Relaxed surfaces of OsIr2Ni2Pt (P4/mmm)

Miller indices refer to the conventional cell with roughly a = 2.7 Å, c = 11.0 Å. A slab's termination, or an adsorbate's site, needn't be the most stable one. Unless it was free, the lattice is the bulk crystal's, which may come from another functional.

A (103) slab (8 Ir, 8 Ni, 4 Os and 4 Pt atoms, net moment 3.9 μB), relaxed in RPBE:
24
Lattice="2.7281 0 0 0 13.7933 0 0 0 21.0212" pbc="T T F"
Pt 1.364 2.045 7.236
Ir 1.364 6.616 7.208
Ni 0 4.301 7.272
Os 0 8.919 7.298
Ir 1.364 11.255 7.313
Ni 0 13.48 7.278
Pt 1.364 0.417 9.426
Ni 0 2.714 9.425
Ir 1.364 4.985 9.43
Os 0 7.304 9.376
Ir 1.364 9.643 9.442
Ni 0 11.916 9.423
Ni 0 1.102 11.599
Ir 1.364 3.375 11.58
Os 0 5.713 11.645
Ir 1.364 8.033 11.591
Ni 0 10.304 11.596
Pt 1.364 12.601 11.595
Ir 1.364 1.763 13.708
Os 0 4.099 13.724
Ni 0 8.717 13.749
Ni 0 13.331 13.744
Ir 1.364 6.402 13.813
Pt 1.364 10.973 13.785

A (103) slab with N added as an adsorbate (16 Ir, 1 N, 16 Ni, 8 Os and 8 Pt atoms, net moment 8.7 μB), relaxed in RPBE with the first 24 atoms held:
49
Lattice="5.4563 0 0 0 13.7933 0 0 0 21.0212" pbc="T T F"
Pt 1.364 2.045 5.986
Pt 4.092 2.045 5.986
Ni 0 4.301 6.022
Ni 2.728 4.301 6.022
Ir 1.364 6.616 5.958
Ir 4.092 6.616 5.958
Os 0 8.919 6.048
Os 2.728 8.919 6.048
Ni 0 13.48 6.028
Ni 2.728 13.48 6.028
Ir 1.364 11.255 6.063
Ir 4.092 11.255 6.063
Os 0 7.304 8.126
Os 2.728 7.304 8.126
Pt 1.364 0.417 8.176
Pt 4.092 0.417 8.176
Ni 0 2.714 8.175
Ni 2.728 2.714 8.175
Ir 1.364 4.985 8.18
Ir 4.092 4.985 8.18
Ir 1.364 9.643 8.192
Ir 4.092 9.643 8.192
Ni 0 11.916 8.173
Ni 2.728 11.916 8.173
Ni 0.012 1.105 10.331
Ni 2.716 1.105 10.331
Ir 1.364 3.363 10.295
Ir 1.364 8.032 10.336
Ir 4.092 8.032 10.336
Ni 2.732 10.301 10.342
Ni 5.453 10.301 10.342
Pt 1.364 12.588 10.335
Pt 4.092 12.598 10.341
Ir 4.092 3.374 10.386
Os 0.017 5.691 10.399
Os 2.711 5.691 10.399
Ir 4.092 1.656 12.406
Ir 1.364 1.671 12.505
Os 2.789 4.144 12.541
Os 5.396 4.144 12.541
Ir 1.364 6.502 12.544
Ni 2.73 8.732 12.494
Ni 5.454 8.732 12.494
Pt 1.364 10.971 12.538
Pt 4.092 10.971 12.533
Ni 0.015 13.298 12.505
Ni 2.713 13.298 12.505
Ir 4.092 6.421 12.558
N 1.364 3.321 13.609

A (103) slab with N added as an adsorbate (16 Ir, 1 N, 16 Ni, 8 Os and 8 Pt atoms, net moment 8.5 μB), relaxed in RPBE with the first 24 atoms held:
49
Lattice="5.4563 0 0 0 13.7933 0 0 0 21.0212" pbc="T T F"
Pt 1.364 2.045 5.986
Pt 4.092 2.045 5.986
Ni 0 4.301 6.022
Ni 2.728 4.301 6.022
Ir 1.364 6.616 5.958
Ir 4.092 6.616 5.958
Os 0 8.919 6.048
Os 2.728 8.919 6.048
Ni 0 13.48 6.028
Ni 2.728 13.48 6.028
Ir 1.364 11.255 6.063
Ir 4.092 11.255 6.063
Os 0 7.304 8.126
Os 2.728 7.304 8.126
Pt 1.364 0.417 8.176
Pt 4.092 0.417 8.176
Ni 0 2.714 8.175
Ni 2.728 2.714 8.175
Ir 1.364 4.985 8.18
Ir 4.092 4.985 8.18
Ir 1.364 9.643 8.192
Ir 4.092 9.643 8.192
Ni 0 11.916 8.173
Ni 2.728 11.916 8.173
Ni 0 1.107 10.323
Ir 1.358 3.365 10.345
Ir 4.098 3.364 10.345
Ir 1.365 8.033 10.335
Ir 4.091 8.033 10.336
Ni 0 10.301 10.339
Ni 2.728 10.299 10.341
Pt 1.357 12.598 10.343
Pt 4.099 12.598 10.343
Ni 2.728 1.094 10.373
Os 0 5.704 10.405
Os 2.728 5.704 10.393
Os 2.728 4.114 12.49
Os 0 4.176 12.479
Ni 0 8.712 12.499
Ni 2.728 8.713 12.5
Pt 1.365 10.95 12.533
Pt 4.092 10.95 12.533
Ni 2.728 13.248 12.463
Ir 1.415 1.783 12.552
Ir 4.042 1.783 12.552
Ir 1.368 6.429 12.558
Ir 4.089 6.429 12.558
Ni 0 13.245 12.597
N 0 0.985 13.577

A (103) slab with O added as an adsorbate (16 Ir, 16 Ni, 1 O, 8 Os and 8 Pt atoms, net moment 8.4 μB), relaxed in RPBE with the first 24 atoms held:
49
Lattice="5.4563 0 0 0 13.7933 0 0 0 21.0212" pbc="T T F"
Pt 1.364 2.045 5.986
Pt 4.092 2.045 5.986
Ni 0 4.301 6.022
Ni 2.728 4.301 6.022
Ir 1.364 6.616 5.958
Ir 4.092 6.616 5.958
Os 0 8.919 6.048
Os 2.728 8.919 6.048
Ni 0 13.48 6.028
Ni 2.728 13.48 6.028
Ir 1.364 11.255 6.063
Ir 4.092 11.255 6.063
Os 0 7.304 8.126
Os 2.728 7.304 8.126
Pt 1.364 0.417 8.176
Pt 4.092 0.417 8.176
Ni 0 2.714 8.175
Ni 2.728 2.714 8.175
Ir 1.364 4.985 8.18
Ir 4.092 4.985 8.18
Ir 1.364 9.643 8.192
Ir 4.092 9.643 8.192
Ni 0 11.916 8.173
Ni 2.728 11.916 8.173
Ir 1.364 3.353 10.335
Ir 4.092 3.372 10.322
Ir 1.364 8.028 10.342
Ir 4.092 8.026 10.337
Ni 2.736 10.301 10.334
Ni 5.448 10.301 10.334
Pt 1.364 12.58 10.341
Ni 0.016 1.095 10.358
Ni 2.713 1.095 10.358
Os 0.003 5.708 10.392
Os 2.725 5.708 10.392
Pt 4.092 12.63 10.4
Ir 4.092 1.787 12.431
Os 0.003 4.08 12.463
Os 2.725 4.08 12.463
Ni 2.742 8.683 12.506
Ni 5.442 8.683 12.506
Pt 1.364 10.872 12.513
Pt 4.092 10.929 12.532
Ir 1.364 1.83 12.601
Ir 1.364 6.395 12.563
Ir 4.092 6.406 12.561
Ni 2.745 13.259 12.588
Ni 5.44 13.259 12.588
O 1.364 0.171 13.659

A (103) slab with O added as an adsorbate (16 Ir, 16 Ni, 1 O, 8 Os and 8 Pt atoms, net moment 8.5 μB), relaxed in RPBE with the first 24 atoms held:
49
Lattice="5.4563 0 0 0 13.7933 0 0 0 21.0212" pbc="T T F"
Pt 1.364 2.045 5.986
Pt 4.092 2.045 5.986
Ni 0 4.301 6.022
Ni 2.728 4.301 6.022
Ir 1.364 6.616 5.958
Ir 4.092 6.616 5.958
Os 0 8.919 6.048
Os 2.728 8.919 6.048
Ni 0 13.48 6.028
Ni 2.728 13.48 6.028
Ir 1.364 11.255 6.063
Ir 4.092 11.255 6.063
Os 0 7.304 8.126
Os 2.728 7.304 8.126
Pt 1.364 0.417 8.176
Pt 4.092 0.417 8.176
Ni 0 2.714 8.175
Ni 2.728 2.714 8.175
Ir 1.364 4.985 8.18
Ir 4.092 4.985 8.18
Ir 1.364 9.643 8.192
Ir 4.092 9.643 8.192
Ni 0 11.916 8.173
Ni 2.728 11.916 8.173
Ni 0.015 1.101 10.337
Ni 2.713 1.101 10.337
Ir 1.364 3.362 10.305
Ir 1.364 8.033 10.334
Ir 4.092 8.033 10.336
Ni 2.733 10.301 10.341
Ni 5.452 10.301 10.341
Pt 1.364 12.58 10.327
Pt 4.092 12.602 10.34
Ir 4.092 3.38 10.381
Os 0.023 5.691 10.398
Os 2.705 5.691 10.398
Ir 4.092 1.677 12.411
Ir 1.364 1.704 12.502
Os 2.812 4.153 12.543
Os 5.373 4.153 12.542
Ir 4.092 6.44 12.542
Ir 1.364 6.481 12.545
Ni 2.733 8.735 12.495
Ni 5.452 8.735 12.495
Pt 1.364 10.972 12.536
Pt 4.092 10.987 12.532
Ni 0.028 13.316 12.488
Ni 2.7 13.316 12.488
O 1.364 3.391 13.739

A (103) slab with O added as an adsorbate (16 Ir, 16 Ni, 1 O, 8 Os and 8 Pt atoms, net moment 8.8 μB), relaxed in RPBE with the first 24 atoms held:
49
Lattice="5.4563 0 0 0 13.7933 0 0 0 21.0212" pbc="T T F"
Pt 1.364 2.045 5.986
Pt 4.092 2.045 5.986
Ni 0 4.301 6.022
Ni 2.728 4.301 6.022
Ir 1.364 6.616 5.958
Ir 4.092 6.616 5.958
Os 0 8.919 6.048
Os 2.728 8.919 6.048
Ni 0 13.48 6.028
Ni 2.728 13.48 6.028
Ir 1.364 11.255 6.063
Ir 4.092 11.255 6.063
Os 0 7.304 8.126
Os 2.728 7.304 8.126
Pt 1.364 0.417 8.176
Pt 4.092 0.417 8.176
Ni 0 2.714 8.175
Ni 2.728 2.714 8.175
Ir 1.364 4.985 8.18
Ir 4.092 4.985 8.18
Ir 1.364 9.643 8.192
Ir 4.092 9.643 8.192
Ni 0 11.916 8.173
Ni 2.728 11.916 8.173
Ni 0 1.106 10.34
Ir 1.359 3.367 10.337
Ir 4.097 3.367 10.337
Ir 1.365 8.033 10.338
Ir 4.091 8.033 10.338
Ni 0 10.298 10.336
Ni 2.728 10.299 10.341
Pt 1.359 12.596 10.34
Pt 4.097 12.596 10.34
Ni 2.728 1.102 10.369
Os 0 5.71 10.396
Os 2.728 5.708 10.392
Os 2.728 4.095 12.477
Os 0 4.164 12.471
Ni 0 8.712 12.499
Ni 2.728 8.715 12.5
Pt 1.363 10.953 12.528
Pt 4.094 10.953 12.528
Ni 2.728 13.264 12.464
Ir 1.429 1.797 12.553
Ir 4.027 1.798 12.552
Ir 1.368 6.422 12.557
Ir 4.089 6.422 12.557
Ni 0 13.27 12.551
O 0 0.975 13.702
